Relaxed point defects in MgB2O4 (Pbcn)

Each is one defect in a periodic cell, named by the atoms that it adds and removes. Nearby atoms may have rearranged, and its site needn't be the most stable one. Unless it was free, the lattice is the bulk crystal's, which may come from another functional.

One B vacancy (B31Mg16O64, net moment 1 μB), relaxed in r2SCAN:
111
Lattice="0 8.6221 -5.6717 0 -17.2443 0 -11.1209 0 0" pbc="T T T"
O -8.494 -5.962 -5.523
O -10.067 3.065 -5.463
O -6.691 -7.53 -5.374
O -9.809 -5.853 -5.409
O -10.103 -1.228 -5.369
O -6.37 0.857 -5.375
O -6.374 5.26 -5.36
O -6.663 -3.648 -5.318
O -10.21 7.142 -5.325
B -7.979 -7.314 -5.233
B -8.874 -0.757 -5.189
B -7.57 1.383 -5.195
B -8.861 3.548 -5.205
B -7.603 5.697 -5.159
O -7.729 -1.551 -5.109
O -8.734 0.632 -5.065
O -7.699 2.773 -5.084
B -9.041 7.703 -5.106
O -9.01 -8.152 -4.958
O -8.719 4.909 -4.993
O -7.8 7.086 -5.006
B -7.732 -2.96 -4.898
Mg -11.04 1.668 -4.42
Mg -5.758 -9.084 -4.29
Mg -5.391 -4.853 -4.276
Mg -5.559 3.747 -4.28
O -8.832 -3.473 -4.241
Mg -10.927 -2.67 -4.212
Mg -5.495 -0.577 -4.233
Mg -0.154 5.815 -4.209
Mg -0.26 -7.428 -4.036
O -3.297 -5.857 -3.554
O -2.309 -8.02 -3.509
O -2.251 -3.724 -3.48
O -3.216 -1.545 -3.462
O -2.216 0.604 -3.459
O -3.256 2.749 -3.538
O -2.275 4.927 -3.487
O -3.295 -10.186 -3.373
B -3.472 -7.238 -3.412
B -2.107 -5.11 -3.415
B -3.386 -2.925 -3.352
B -3.384 1.358 -3.358
B -2.115 3.534 -3.426
B -3.45 -11.575 -3.287
B -2.16 -9.41 -3.323
O -0.9 -5.655 -3.292
B -2.051 -0.784 -3.322
O -0.877 3.072 -3.274
O -0.898 -9.821 -3.173
O -4.683 -7.74 -3.228
O -4.621 -3.39 -3.173
O -4.64 -12.11 -3.079
O -0.849 -1.299 -3.107
O -4.597 0.864 -3.133
O -6.439 -5.289 -2.688
B -8.949 -3.636 -2.743
O -10.231 1.216 -2.621
O -10.208 -11.682 -2.55
O -6.456 -9.597 -2.488
O -10.169 -7.414 -2.481
B -7.644 -5.8 -2.453
O -6.502 -0.896 -2.516
O -6.513 3.33 -2.537
B -9.008 -12.224 -2.384
O -10.279 -3.315 -2.399
B -9.035 0.68 -2.413
B -7.745 2.852 -2.391
O -8.902 -13.619 -2.339
B -7.674 -10.091 -2.288
B -8.956 -7.924 -2.322
O -7.772 -7.192 -2.278
O -8.781 -5.054 -2.334
B -7.696 -1.462 -2.314
O -7.877 1.458 -2.27
O -7.831 -11.484 -2.193
O -8.833 -9.319 -2.186
O -8.892 -0.701 -2.247
O -7.824 -2.824 -2.149
Mg -10.777 -5.588 -1.676
Mg -0.039 -14.615 -1.541
Mg -5.674 -3.798 -1.503
Mg -5.675 0.623 -1.475
Mg -5.737 -12.423 -1.434
Mg -11.033 -10.201 -1.417
Mg -5.453 -8.156 -1.414
Mg -11.072 -1.829 -1.406
O -3.303 -7.084 -0.763
O -3.229 -15.636 -0.71
O -2.15 -13.536 -0.707
O -2.181 -9.186 -0.677
O -2.424 -4.865 -0.743
B -3.348 -14.251 -0.592
O -3.099 -11.374 -0.609
B -2.088 -7.775 -0.596
B -3.519 -5.7 -0.614
O -3.433 -2.689 -0.62
O -2.333 -0.577 -0.609
B -1.966 -12.155 -0.503
B -3.302 -10.003 -0.499
B -2.29 -3.496 -0.532
B -3.529 -1.293 -0.488
B -2.116 0.796 -0.529
O -4.551 -13.727 -0.381
O -0.917 -7.212 -0.405
O -4.749 -5.263 -0.387
O -0.88 -15.98 -0.281
O -0.738 -11.707 -0.272
O -4.538 -9.561 -0.282
O -1.075 -3.029 -0.273
O -4.713 -0.72 -0.269
